Relaxed point defects in HgMo7N28Si14 (P-6)

Each is one defect in a periodic cell, named by the atoms that it adds and removes. Nearby atoms may have rearranged, and its site needn't be the most stable one. Unless it was free, the lattice is the bulk crystal's, which may come from another functional.

Si in place of one Hg atom (Hg2Mo21N84Si43, charge -2), loosely relaxed in r2SCAN+rVV10:
150
Lattice="0 0 13.04 11.4683 6.6212 0 0 13.2425 0" pbc="T T T"
N 9.833 6.304 1.149
N 0.534 1.569 1.245
N 2.735 3.464 1.231
N 0.004 4.414 1.233
N 7.658 4.423 1.238
N 4.919 5.355 1.23
N 2.188 6.301 1.232
N 7.122 7.23 1.247
N 4.376 8.193 1.233
N 1.642 9.14 1.233
N 9.295 9.129 1.245
N 6.554 10.085 1.231
N 3.825 11.032 1.234
N 1.071 11.976 1.25
N 8.74 11.979 1.23
N 6.009 12.924 1.229
N 3.28 13.869 1.232
N 10.927 13.87 1.231
N 8.195 14.818 1.23
N 5.464 15.761 1.229
N 10.381 16.722 1.24
Si 0.539 1.563 2.982
Si 2.734 3.465 2.965
Si 0.002 4.407 2.97
Si 7.676 4.435 2.97
Si 4.93 5.357 2.965
Si 2.189 6.304 2.966
Si 7.151 7.224 2.987
Si 4.382 8.191 2.966
Si 1.636 9.148 2.969
Si 9.286 9.126 2.983
Si 6.557 10.076 2.965
Si 3.813 11.033 2.968
Si 1.041 11.989 2.991
Si 8.742 11.977 2.962
Si 6.008 12.922 2.961
Si 3.271 13.867 2.967
Si 10.927 13.877 2.964
Si 8.198 14.824 2.963
Si 5.466 15.766 2.961
Si 10.373 16.745 2.973
N 1.105 3.156 3.457
N 6.016 4.092 3.457
N 3.285 5.043 3.458
N 0.55 5.991 3.465
N 5.474 6.933 3.454
N 2.736 7.881 3.458
N 7.642 8.825 3.455
N 4.914 9.773 3.465
N 2.179 10.722 3.463
N 9.829 10.728 3.457
N 7.1 11.661 3.454
N 4.372 12.608 3.464
N 1.645 13.553 3.459
N 9.286 13.558 3.455
N 6.556 14.499 3.454
N 3.828 15.445 3.461
N 11.467 15.448 3.458
N 8.74 16.39 3.473
N 8.181 5.964 3.564
N 10.4 7.942 3.561
N 10.92 18.261 3.569
Si 9.827 6.3 4.251
Si 10.336 7.777 5.848
Hg 3.88 6.648 6.493
Hg 7.669 13.215 6.496
N 1.097 3.151 9.545
N 6.008 4.093 9.541
N 0.551 5.987 9.543
N 8.189 5.983 9.527
N 10.38 7.881 9.534
N 0.005 8.822 9.542
N 7.647 8.824 9.548
N 4.917 9.769 9.546
N 2.188 10.714 9.544
N 9.833 10.72 9.545
N 4.372 12.607 9.545
N 1.642 13.552 9.549
N 3.825 15.444 9.545
N 8.74 16.389 9.542
N 10.928 18.276 9.528
N 3.28 5.039 9.55
N 5.464 6.931 9.551
N 2.734 7.878 9.552
N 7.101 11.66 9.552
N 9.288 13.554 9.55
N 6.555 14.5 9.55
Si 0.546 1.572 10.042
Si 2.731 3.461 10.048
Si 0.003 4.408 10.044
Si 4.919 5.355 10.05
Si 2.187 6.301 10.049
Si 9.833 6.301 10.013
Si 7.106 7.246 10.048
Si 9.288 9.138 10.042
Si 6.557 10.081 10.05
Si 3.824 11.03 10.049
Si 1.093 11.977 10.047
Si 8.742 11.975 10.049
Si 6.009 12.922 10.049
Si 3.276 13.867 10.048
Si 10.928 13.869 10.048
Si 8.196 14.816 10.05
Si 5.462 15.762 10.048
Si 10.38 16.708 10.048
Si 7.649 17.654 10.047
Si 4.374 8.193 10.052
Si 1.641 9.141 10.051
N 9.833 6.301 11.735
N 0.544 1.575 11.774
N 2.732 3.462 11.778
N 0.004 4.412 11.776
N 4.918 5.356 11.778
N 2.187 6.301 11.778
N 7.107 7.242 11.776
N 4.377 8.193 11.781
N 1.642 9.14 11.78
N 9.292 9.141 11.774
N 6.554 10.083 11.779
N 3.822 11.032 11.779
N 1.091 11.975 11.776
N 8.742 11.976 11.778
N 6.009 12.924 11.778
N 3.277 13.867 11.778
N 10.928 13.871 11.777
N 8.195 14.815 11.778
N 5.464 15.762 11.777
N 10.383 16.708 11.775
N 7.648 17.656 11.774
Mo 2.181 1.883 13.027
Mo 4.372 3.779 13.024
Mo 1.642 4.723 13.026
Mo 6.562 5.672 13.028
Mo 3.826 6.617 13.027
Mo 11.441 6.612 13.021
Mo 8.762 7.542 13.02
Mo 1.096 7.563 13.027
Mo 6.02 8.504 13.031
Mo 3.282 9.453 13.028
Mo 10.925 9.455 13.03
Mo 0.547 10.407 13.03
Mo 8.193 10.395 13.027
Mo 5.463 11.346 13.025
Mo 2.726 12.293 13.032
Mo 10.38 12.294 13.026
Mo 7.65 13.237 13.024
Mo 4.916 14.184 13.025
Mo 9.832 15.133 13.026
Mo 7.106 16.08 13.024
Mo 9.299 17.996 13.018

Si in place of one Hg atom (Hg2Mo21N84Si43, charge +1, atomic moments summing to 0.4 μB), loosely relaxed in r2SCAN+rVV10:
150
Lattice="0 0 13.04 11.4683 6.6212 0 0 13.2425 0" pbc="T T T"
Mo 0.008 0.014 0.006
Mo 0.555 10.41 0.001
N 0.551 1.588 1.246
N 2.735 3.475 1.238
N 0.004 4.425 1.238
N 7.649 4.422 1.241
N 4.921 5.368 1.238
N 2.188 6.316 1.236
N 9.835 6.316 1.245
N 7.108 7.262 1.239
N 4.374 8.21 1.237
N 1.643 9.152 1.243
N 9.289 9.152 1.239
N 6.558 10.099 1.236
N 3.828 11.048 1.241
N 1.097 11.99 1.247
N 8.742 11.991 1.232
N 6.013 12.937 1.234
N 3.283 13.88 1.239
N 10.925 13.885 1.235
N 8.201 14.831 1.232
N 5.464 15.773 1.236
N 10.38 16.721 1.24
Si 0.55 1.587 2.984
Si 2.734 3.476 2.976
Si 0.004 4.424 2.977
Si 7.648 4.422 2.98
Si 4.919 5.368 2.975
Si 2.188 6.314 2.974
Si 9.833 6.315 2.984
Si 7.105 7.261 2.978
Si 4.374 8.207 2.975
Si 1.643 9.152 2.98
Si 9.287 9.154 2.98
Si 6.557 10.097 2.975
Si 3.829 11.044 2.981
Si 1.099 11.99 2.984
Si 8.742 11.989 2.971
Si 6.011 12.936 2.972
Si 3.282 13.881 2.979
Si 10.928 13.882 2.974
Si 8.196 14.828 2.971
Si 5.464 15.774 2.974
Si 10.38 16.718 2.978
N 3.827 2.215 3.469
N 1.096 3.163 3.472
N 6.01 4.107 3.47
N 3.28 5.052 3.462
N 0.55 6.001 3.468
N 8.195 5.998 3.475
N 5.466 6.945 3.462
N 2.735 7.891 3.463
N 10.38 7.891 3.477
N 0.003 8.837 3.473
N 7.65 8.837 3.47
N 4.92 9.782 3.47
N 2.189 10.728 3.476
N 9.833 10.73 3.468
N 7.104 11.674 3.459
N 4.375 12.621 3.471
N 1.643 13.566 3.478
N 9.289 13.567 3.458
N 6.558 14.513 3.458
N 8.742 16.403 3.472
N 10.926 18.295 3.48
Hg 3.822 6.629 6.508
Hg 7.653 13.254 6.5
Si 11.076 18.606 7.526
N 3.827 2.218 9.548
N 0.554 5.998 9.549
N 10.383 7.888 9.546
N 0.007 8.84 9.542
N 7.65 8.838 9.549
N 9.836 10.732 9.547
N 4.374 12.621 9.547
N 1.633 13.56 9.539
N 8.743 16.409 9.54
N 10.935 18.315 9.464
N 1.096 3.157 9.555
N 6.012 4.11 9.552
N 3.281 5.052 9.561
N 8.193 6.001 9.557
N 5.464 6.947 9.559
N 2.733 7.892 9.562
N 4.921 9.782 9.551
N 2.193 10.727 9.563
N 7.104 11.675 9.555
N 9.291 13.569 9.553
N 6.556 14.516 9.553
Si 0.005 4.424 10.048
Si 9.281 9.167 10.046
Si 6.558 10.1 10.048
Si 8.742 11.991 10.047
Si 6.014 12.937 10.046
Si 3.295 13.887 10.045
Si 10.929 13.872 10.046
Si 8.191 14.822 10.046
Si 5.465 15.776 10.048
Si 0.552 1.595 10.066
Si 2.736 3.478 10.052
Si 7.641 4.423 10.057
Si 4.918 5.37 10.052
Si 2.19 6.312 10.053
Si 9.79 6.357 10.091
Si 7.093 7.27 10.052
Si 4.373 8.208 10.053
Si 1.649 9.146 10.061
Si 3.842 11.043 10.051
Si 1.157 11.993 10.099
Si 10.364 16.67 10.07
N 0.55 1.582 11.789
N 2.734 3.474 11.786
N 0.005 4.423 11.783
N 7.652 4.423 11.786
N 4.921 5.369 11.786
N 2.189 6.316 11.787
N 9.85 6.302 11.789
N 7.106 7.261 11.784
N 4.373 8.21 11.787
N 1.641 9.154 11.789
N 9.293 9.15 11.78
N 6.557 10.098 11.783
N 3.828 11.046 11.784
N 1.077 11.989 11.793
N 8.743 11.991 11.781
N 6.011 12.936 11.78
N 3.275 13.881 11.778
N 10.93 13.884 11.779
N 8.198 14.834 11.779
N 5.464 15.776 11.782
N 10.392 16.751 11.775
Mo 2.188 1.899 13.033
Mo 4.373 3.793 13.031
Mo 1.643 4.737 13.032
Mo 6.558 5.686 13.033
Mo 3.831 6.63 13.032
Mo 1.095 7.577 13.032
Mo 8.742 7.577 13.031
Mo 6.014 8.522 13.031
Mo 3.281 9.472 13.033
Mo 10.927 9.47 13.033
Mo 8.197 10.412 13.028
Mo 5.465 11.361 13.03
Mo 2.736 12.306 13.032
Mo 10.38 12.305 13.028
Mo 7.65 13.255 13.026
Mo 4.921 14.196 13.027
Mo 9.839 15.147 13.022
Mo 7.102 16.087 13.03
Mo 9.283 17.984 13.038

Si in place of one N atom (Hg3Mo21N83Si43, charge +1), loosely relaxed in r2SCAN+rVV10:
150
Lattice="0 0 13.04 11.4683 6.6212 0 0 13.2425 0" pbc="T T T"
N 2.743 3.473 1.243
N 0.01 4.424 1.244
N 4.918 5.346 1.238
N 2.19 6.295 1.238
N 9.807 6.279 1.248
N 7.096 7.231 1.239
N 4.373 8.179 1.238
N 1.646 9.125 1.239
N 9.262 9.123 1.246
N 6.553 10.066 1.239
N 3.832 11.01 1.242
N 8.746 11.96 1.237
N 6.015 12.903 1.238
N 10.93 13.863 1.238
N 8.195 14.801 1.237
N 5.46 15.746 1.239
N 10.38 16.696 1.241
N 7.641 17.636 1.24
N 1.111 11.944 1.251
N 3.296 13.835 1.251
Si 0.545 1.57 1.566
Si 2.756 3.443 2.961
Si 4.919 5.341 2.973
Si 2.188 6.288 2.971
Si 9.835 6.264 2.966
Si 7.102 7.231 2.972
Si 4.373 8.178 2.973
Si 1.644 9.124 2.974
Si 9.281 9.144 2.965
Si 6.556 10.066 2.974
Si 3.83 11.012 2.977
Si 11.452 11.026 2.962
Si 1.085 11.945 2.971
Si 8.736 11.969 2.97
Si 6.011 12.905 2.973
Si 3.299 13.862 2.971
Si 10.929 13.854 2.973
Si 8.196 14.8 2.971
Si 5.474 15.748 2.972
Si 10.377 16.681 2.975
Si 7.648 17.637 2.976
N 1.08 3.086 3.509
N 6.009 4.081 3.475
N 3.273 5.018 3.471
N 0.552 5.963 3.479
N 8.201 5.975 3.481
N 5.465 6.916 3.468
N 2.734 7.863 3.467
N 10.425 7.87 3.52
N 0.006 8.808 3.474
N 7.657 8.804 3.48
N 4.92 9.752 3.477
N 2.189 10.705 3.482
N 9.835 10.699 3.489
N 7.103 11.642 3.467
N 4.369 12.592 3.482
N 9.291 13.539 3.465
N 1.622 13.562 3.54
N 6.556 14.483 3.465
N 3.825 15.429 3.49
N 8.74 16.376 3.475
N 10.927 18.268 3.492
Si 0.553 1.552 4.182
Hg 3.798 6.597 6.509
Hg 7.654 13.222 6.513
Hg 0.553 1.606 6.745
N 1.089 3.121 9.521
N 6.006 4.079 9.549
N 3.277 5.029 9.542
N 0.551 5.978 9.534
N 8.19 5.971 9.537
N 10.391 7.867 9.525
N 0.003 8.815 9.549
N 7.645 8.807 9.534
N 4.918 9.754 9.546
N 2.191 10.702 9.537
N 9.834 10.701 9.543
N 4.376 12.59 9.538
N 1.633 13.55 9.528
N 3.822 15.43 9.545
N 10.926 18.272 9.547
N 5.462 6.918 9.551
N 2.733 7.868 9.552
N 7.104 11.645 9.556
N 9.288 13.54 9.558
N 6.555 14.485 9.558
N 8.74 16.378 9.551
Si 2.74 3.456 10.047
Si 0.001 4.409 10.044
Si 4.917 5.343 10.042
Si 2.187 6.293 10.042
Si 9.823 6.281 10.047
Si 7.099 7.233 10.042
Si 4.372 8.181 10.045
Si 1.642 9.128 10.042
Si 9.276 9.128 10.045
Si 6.555 10.068 10.041
Si 3.829 11.014 10.041
Si 1.098 11.954 10.049
Si 8.741 11.964 10.048
Si 6.012 12.906 10.045
Si 3.29 13.85 10.049
Si 10.928 13.86 10.042
Si 8.195 14.802 10.049
Si 5.464 15.747 10.048
Si 10.377 16.692 10.047
Si 7.644 17.637 10.042
Si 0.548 1.557 10.106
N 0.549 1.56 11.815
N 2.73 3.486 11.772
N 0.029 4.428 11.769
N 4.918 5.346 11.78
N 2.19 6.297 11.779
N 9.796 6.295 11.774
N 7.097 7.232 11.779
N 4.372 8.181 11.781
N 1.645 9.127 11.781
N 9.254 9.105 11.771
N 6.553 10.068 11.779
N 3.831 11.012 11.78
N 1.129 11.948 11.776
N 8.745 11.961 11.785
N 6.015 12.904 11.783
N 3.293 13.817 11.775
N 10.928 13.864 11.781
N 8.195 14.801 11.786
N 5.46 15.745 11.785
N 10.379 16.698 11.784
N 7.641 17.635 11.781
Mo 2.247 1.885 13.024
Mo 4.375 3.777 13.027
Mo 1.647 4.728 13.027
Mo 6.552 5.657 13.029
Mo 3.827 6.607 13.029
Mo 8.725 7.546 13.029
Mo 1.099 7.554 13.029
Mo 6.006 8.492 13.029
Mo 3.284 9.438 13.03
Mo 10.883 9.491 13.019
Mo 0.558 10.379 13.03
Mo 8.182 10.382 13.028
Mo 5.466 11.326 13.031
Mo 2.745 12.265 13.032
Mo 10.385 12.293 13.027
Mo 7.652 13.221 13.031
Mo 4.926 14.159 13.031
Mo 9.835 15.121 13.031
Mo 7.099 16.059 13.031
Mo 9.273 17.951 13.029
Mo 11.45 19.79 13.028

Si in place of one N atom (Hg3Mo21N83Si43, charge -1), loosely relaxed in r2SCAN+rVV10:
150
Lattice="0 0 13.04 11.4683 6.6212 0 0 13.2425 0" pbc="T T T"
Mo 2.189 1.891 0.04
Mo 4.366 3.776 0.039
Mo 1.637 4.723 0.017
Mo 6.554 5.672 0
Mo 10.921 9.459 0.001
Mo 5.459 11.346 0.001
Mo 2.732 12.299 0.017
Mo 4.91 14.192 0.04
Mo 7.093 16.079 0.017
N 2.173 6.321 1.231
N 9.833 6.304 1.237
N 7.104 7.251 1.243
N 4.365 8.193 1.237
N 1.632 9.141 1.226
N 9.279 9.147 1.244
N 6.55 10.082 1.244
N 3.818 11.012 1.237
N 11.449 11.048 1.237
N 1.082 11.962 1.231
N 8.735 11.984 1.237
N 10.923 13.877 1.227
N 8.21 14.819 1.231
N 10.379 16.705 1.226
N 7.665 17.663 1.237
N 0.534 1.575 1.251
N 2.734 3.461 1.31
N 4.918 5.368 1.25
N 6.011 12.916 1.251
N 3.28 13.879 1.311
N 5.452 15.764 1.311
Si 0.537 1.578 2.992
Si 7.672 4.429 2.971
Si 4.921 5.362 2.992
Si 2.174 6.332 2.963
Si 9.835 6.309 2.974
Si 7.104 7.251 2.981
Si 4.369 8.187 2.973
Si 1.632 9.146 2.961
Si 9.278 9.146 2.981
Si 6.55 10.081 2.982
Si 3.822 11 2.971
Si 11.438 11.049 2.972
Si 1.071 11.958 2.963
Si 8.728 11.983 2.973
Si 6.006 12.917 2.992
Si 10.927 13.873 2.962
Si 8.218 14.811 2.963
Si 10.373 16.702 2.962
Si 2.71 3.489 3.1
Si 3.265 13.842 3.1
Si 5.488 15.769 3.1
N 1.005 3.173 3.473
N 6.068 4.16 3.473
N 3.27 5.13 3.462
N 0.54 6 3.463
N 8.209 6.003 3.475
N 5.47 6.946 3.472
N 2.723 7.902 3.459
N 10.359 7.883 3.472
N 7.644 8.826 3.48
N 4.917 9.748 3.476
N 2.175 10.708 3.463
N 9.805 10.727 3.475
N 7.102 11.649 3.473
N 4.391 12.524 3.473
N 1.564 13.508 3.462
N 9.304 13.55 3.459
N 6.629 14.463 3.462
N 11.467 15.448 3.46
N 8.748 16.391 3.462
N 10.905 18.269 3.46
Si 3.82 15.445 4.565
Hg 0.048 0.029 6.497
Hg 3.825 6.569 6.498
Hg 7.6 13.268 6.498
N 0.546 5.988 9.549
N 2.184 10.72 9.55
N 11.467 15.448 9.539
N 8.734 16.394 9.549
N 3.821 2.206 9.587
N 1.095 3.152 9.571
N 6.004 4.093 9.57
N 3.276 5.036 9.577
N 8.192 5.988 9.556
N 5.462 6.929 9.567
N 2.729 7.877 9.557
N 10.379 7.886 9.567
N 7.644 8.827 9.556
N 4.911 9.771 9.556
N 9.828 10.721 9.556
N 7.092 11.666 9.567
N 4.364 12.614 9.571
N 1.643 13.561 9.577
N 9.279 13.559 9.557
N 6.545 14.506 9.577
N 10.925 18.288 9.557
Si 1.637 9.142 10.043
Si 10.921 13.872 10.042
Si 10.375 16.709 10.043
Si 0.549 1.578 10.072
Si 2.73 3.464 10.088
Si 0 4.413 10.059
Si 4.914 5.353 10.072
Si 2.182 6.3 10.058
Si 9.831 6.306 10.054
Si 7.101 7.249 10.058
Si 4.368 8.193 10.054
Si 9.283 9.145 10.058
Si 6.549 10.087 10.058
Si 3.82 11.035 10.059
Si 1.095 11.982 10.058
Si 8.734 11.982 10.055
Si 6.001 12.928 10.073
Si 3.278 13.874 10.087
Si 8.187 14.82 10.058
Si 5.456 15.765 10.087
Si 7.644 17.654 10.059
N 0.555 1.58 11.804
N 2.732 3.461 11.823
N 0.003 4.412 11.791
N 4.913 5.348 11.804
N 2.183 6.294 11.789
N 9.832 6.309 11.785
N 7.102 7.249 11.789
N 4.369 8.192 11.785
N 1.637 9.142 11.773
N 9.282 9.146 11.789
N 6.549 10.086 11.789
N 3.819 11.039 11.791
N 1.1 11.985 11.789
N 8.732 11.981 11.785
N 5.996 12.932 11.804
N 3.28 13.878 11.823
N 10.921 13.872 11.772
N 8.182 14.823 11.788
N 5.452 15.764 11.822
N 10.375 16.71 11.773
N 7.642 17.651 11.791
Mo 3.82 6.618 13.036
Mo 1.089 7.565 13.02
Mo 8.74 7.567 13.036
Mo 6.006 8.507 13.035
Mo 3.273 9.452 13.026
Mo 0.545 10.402 13.02
Mo 8.187 10.406 13.035
Mo 10.372 12.301 13.026
Mo 0.002 13.242 13.037
Mo 7.641 13.243 13.036
Mo 9.83 15.133 13.019
Mo 9.289 17.971 13.026

Si in place of one N atom (Hg3Mo21N83Si43, charge -3), loosely relaxed in r2SCAN+rVV10:
150
Lattice="0 0 13.04 11.4683 6.6212 0 0 13.2425 0" pbc="T T T"
N 2.74 3.493 1.25
N 7.635 4.414 1.229
N 4.918 5.371 1.229
N 2.187 6.319 1.232
N 7.092 7.256 1.235
N 4.369 8.203 1.232
N 1.642 9.144 1.232
N 6.546 10.092 1.232
N 3.829 11.034 1.236
N 8.742 11.986 1.227
N 6.017 12.924 1.228
N 10.925 13.889 1.228
N 8.192 14.824 1.224
N 5.459 15.768 1.228
N 10.373 16.716 1.227
N 0.007 4.444 1.252
N 9.805 6.308 1.252
N 9.262 9.146 1.255
N 1.107 11.97 1.251
N 3.295 13.86 1.253
Si 0.545 1.586 1.64
Si 2.698 3.471 2.993
Si 0.027 4.402 2.995
Si 7.637 4.418 2.96
Si 4.913 5.367 2.959
Si 2.183 6.309 2.967
Si 9.832 6.342 2.994
Si 7.104 7.258 2.97
Si 4.369 8.204 2.965
Si 9.305 9.122 2.998
Si 1.64 9.153 2.964
Si 6.554 10.088 2.963
Si 3.821 11.042 2.973
Si 1.105 12.015 2.991
Si 8.753 11.972 2.957
Si 6.01 12.924 2.957
Si 3.247 13.868 2.993
Si 10.928 13.887 2.958
Si 8.191 14.824 2.953
Si 5.442 15.764 2.958
Si 10.378 16.731 2.958
N 3.816 2.209 3.475
N 5.998 4.096 3.462
N 3.291 5.066 3.462
N 0.544 6.024 3.469
N 8.17 5.979 3.47
N 5.461 6.943 3.462
N 2.732 7.889 3.462
N 7.628 8.836 3.473
N 4.915 9.776 3.471
N 2.191 10.708 3.47
N 9.837 10.721 3.476
N 7.11 11.666 3.457
N 4.391 12.607 3.471
N 9.285 13.563 3.451
N 6.552 14.507 3.451
N 11.465 15.466 3.462
N 8.735 16.399 3.459
N 10.92 18.298 3.458
N 1.131 3.269 3.665
N 10.27 7.864 3.674
N 1.704 13.488 3.653
Si 0.541 1.58 4.464
Hg 3.812 6.59 6.485
Hg 0.218 12.535 6.524
Hg 7.643 13.245 6.49
N 3.822 2.211 9.54
N 1.093 3.163 9.528
N 6.003 4.102 9.535
N 3.276 5.054 9.532
N 0.548 6.003 9.524
N 8.184 5.993 9.528
N 5.459 6.941 9.539
N 2.73 7.89 9.539
N 10.37 7.885 9.53
N -0.001 8.837 9.537
N 7.64 8.83 9.524
N 4.916 9.776 9.531
N 2.188 10.722 9.528
N 9.83 10.725 9.538
N 7.102 11.667 9.542
N 4.375 12.611 9.525
N 1.643 13.559 9.535
N 9.285 13.563 9.544
N 6.552 14.508 9.545
N 8.736 16.399 9.538
N 10.917 18.291 9.568
Si 0.545 1.581 10.045
Si 0.005 4.421 10.048
Si 7.642 4.42 10.042
Si 4.911 5.364 10.043
Si 2.183 6.312 10.043
Si 7.099 7.256 10.043
Si 4.368 8.203 10.043
Si 9.282 9.144 10.049
Si 1.639 9.154 10.041
Si 6.554 10.088 10.042
Si 3.823 11.04 10.041
Si 6.006 12.927 10.045
Si 10.927 13.88 10.043
Si 8.191 14.824 10.048
Si 5.455 15.769 10.049
Si 2.726 3.474 10.051
Si 9.823 6.314 10.056
Si 1.096 11.987 10.053
Si 8.742 11.981 10.05
Si 3.277 13.872 10.052
Si 10.375 16.718 10.053
N 0.545 1.583 11.758
N 2.735 3.51 11.766
N 7.638 4.419 11.769
N 0.02 4.453 11.763
N 4.914 5.369 11.769
N 2.187 6.318 11.771
N 9.788 6.315 11.771
N 7.093 7.257 11.771
N 4.369 8.204 11.77
N 1.643 9.148 11.769
N 9.249 9.136 11.764
N 6.55 10.089 11.769
N 3.828 11.035 11.769
N 1.123 11.964 11.769
N 8.74 11.986 11.775
N 6.013 12.924 11.77
N 3.299 13.844 11.766
N 10.927 13.885 11.769
N 8.192 14.823 11.773
N 5.459 15.769 11.774
N 10.373 16.714 11.778
Mo 2.205 1.899 13.004
Mo 4.371 3.795 13.023
Mo 1.64 4.741 13.027
Mo 6.549 5.682 13.02
Mo 3.823 6.629 13.021
Mo 1.096 7.576 13.02
Mo 8.73 7.573 13.029
Mo 6.004 8.516 13.022
Mo 3.278 9.463 13.022
Mo 10.908 9.482 13.002
Mo 0.552 10.402 13.025
Mo 8.184 10.408 13.025
Mo 5.462 11.349 13.021
Mo 2.736 12.295 13.029
Mo 10.38 12.311 13.023
Mo 7.648 13.243 13.019
Mo 4.924 14.184 13.024
Mo 9.832 15.142 13.019
Mo 7.095 16.084 13.019
Mo 9.273 17.975 13.025
Mo 11.461 19.851 13.005

Si in place of one N atom (Hg3Mo21N83Si43, charge -2, atomic moments summing to 0.7 μB), loosely relaxed in r2SCAN+rVV10:
150
Lattice="0 0 13.04 11.4683 6.6212 0 0 13.2425 0" pbc="T T T"
N 2.745 3.494 1.24
N 0.002 4.448 1.243
N 7.636 4.416 1.233
N 4.916 5.371 1.232
N 2.187 6.32 1.234
N 9.805 6.305 1.245
N 7.091 7.256 1.237
N 4.368 8.204 1.235
N 1.642 9.147 1.234
N 9.261 9.15 1.249
N 6.548 10.091 1.235
N 3.829 11.034 1.238
N 1.105 11.967 1.245
N 8.74 11.986 1.23
N 6.014 12.925 1.231
N 3.298 13.864 1.246
N 10.925 13.888 1.231
N 8.191 14.824 1.229
N 5.459 15.77 1.23
N 10.373 16.715 1.23
Si 0.549 1.586 1.632
Si 2.706 3.465 2.976
Si 0.014 4.401 2.979
Si 7.641 4.422 2.965
Si 4.911 5.366 2.964
Si 2.182 6.309 2.968
Si 9.839 6.334 2.981
Si 7.104 7.258 2.972
Si 4.368 8.205 2.968
Si 9.306 9.133 2.986
Si 1.639 9.156 2.967
Si 6.555 10.089 2.967
Si 3.82 11.044 2.974
Si 1.095 12.014 2.98
Si 8.746 11.978 2.961
Si 6.004 12.928 2.962
Si 3.25 13.88 2.981
Si 10.927 13.881 2.963
Si 8.191 14.825 2.959
Si 5.449 15.768 2.962
Si 10.376 16.724 2.961
N 3.817 2.212 3.474
N 1.1 3.185 3.549
N 6.001 4.101 3.465
N 3.28 5.055 3.463
N 0.545 6.007 3.47
N 8.183 5.989 3.471
N 5.46 6.942 3.464
N 2.73 7.89 3.464
N 7.64 8.834 3.474
N 4.915 9.778 3.473
N 2.185 10.722 3.471
N 9.834 10.724 3.476
N 7.104 11.668 3.459
N 4.376 12.615 3.472
N 9.285 13.563 3.455
N 6.551 14.509 3.455
N 11.466 15.461 3.466
N 8.736 16.4 3.463
N 10.919 18.295 3.457
N 10.35 7.88 3.575
N 1.649 13.552 3.557
Si 0.543 1.585 4.512
Hg 3.814 6.6 6.496
Hg 0.267 12.425 6.53
Hg 7.645 13.245 6.498
N 3.821 2.211 9.545
N 1.092 3.16 9.542
N 6.003 4.103 9.539
N 3.276 5.054 9.535
N 0.548 6.004 9.528
N 8.184 5.994 9.531
N 5.459 6.942 9.543
N 2.73 7.891 9.542
N 10.373 7.886 9.544
N -0.001 8.838 9.54
N 7.64 8.831 9.529
N 4.916 9.777 9.535
N 2.188 10.723 9.532
N 9.83 10.725 9.544
N 7.102 11.667 9.546
N 4.375 12.612 9.529
N 1.64 13.562 9.547
N 9.285 13.563 9.548
N 6.552 14.508 9.548
N 8.736 16.4 9.542
N 10.918 18.293 9.569
Si 2.727 3.476 10.05
Si 0.004 4.423 10.047
Si 7.642 4.42 10.042
Si 4.911 5.365 10.043
Si 2.183 6.313 10.042
Si 7.098 7.257 10.043
Si 4.368 8.204 10.043
Si 9.281 9.145 10.049
Si 1.639 9.154 10.042
Si 6.554 10.089 10.042
Si 3.824 11.04 10.04
Si 6.007 12.928 10.045
Si 10.926 13.881 10.043
Si 8.191 14.824 10.048
Si 5.455 15.769 10.049
Si 0.545 1.582 10.064
Si 9.822 6.314 10.056
Si 1.097 11.986 10.053
Si 8.741 11.983 10.05
Si 3.278 13.873 10.05
Si 10.374 16.718 10.052
N 0.545 1.583 11.784
N 2.736 3.515 11.768
N 7.638 4.418 11.773
N 0.021 4.458 11.766
N 4.915 5.371 11.772
N 2.187 6.32 11.773
N 9.785 6.314 11.774
N 7.092 7.257 11.774
N 4.369 8.204 11.773
N 1.642 9.149 11.772
N 9.245 9.134 11.768
N 6.549 10.09 11.773
N 3.829 11.034 11.772
N 1.126 11.962 11.772
N 8.739 11.986 11.778
N 6.013 12.925 11.774
N 3.3 13.841 11.769
N 10.925 13.887 11.772
N 8.191 14.824 11.776
N 5.46 15.769 11.776
N 10.373 16.715 11.78
Mo 2.225 1.904 13.008
Mo 4.372 3.798 13.023
Mo 1.641 4.746 13.026
Mo 6.548 5.682 13.023
Mo 3.823 6.631 13.024
Mo 1.096 7.577 13.023
Mo 8.726 7.573 13.03
Mo 6.003 8.516 13.025
Mo 3.279 9.463 13.025
Mo 10.896 9.498 13.008
Mo 0.552 10.404 13.025
Mo 8.183 10.407 13.026
Mo 5.462 11.35 13.024
Mo 2.739 12.293 13.029
Mo 10.38 12.313 13.023
Mo 7.648 13.245 13.023
Mo 4.923 14.184 13.024
Mo 9.83 15.142 13.023
Mo 7.095 16.084 13.023
Mo 9.272 17.975 13.026
Mo 11.454 19.832 13.01
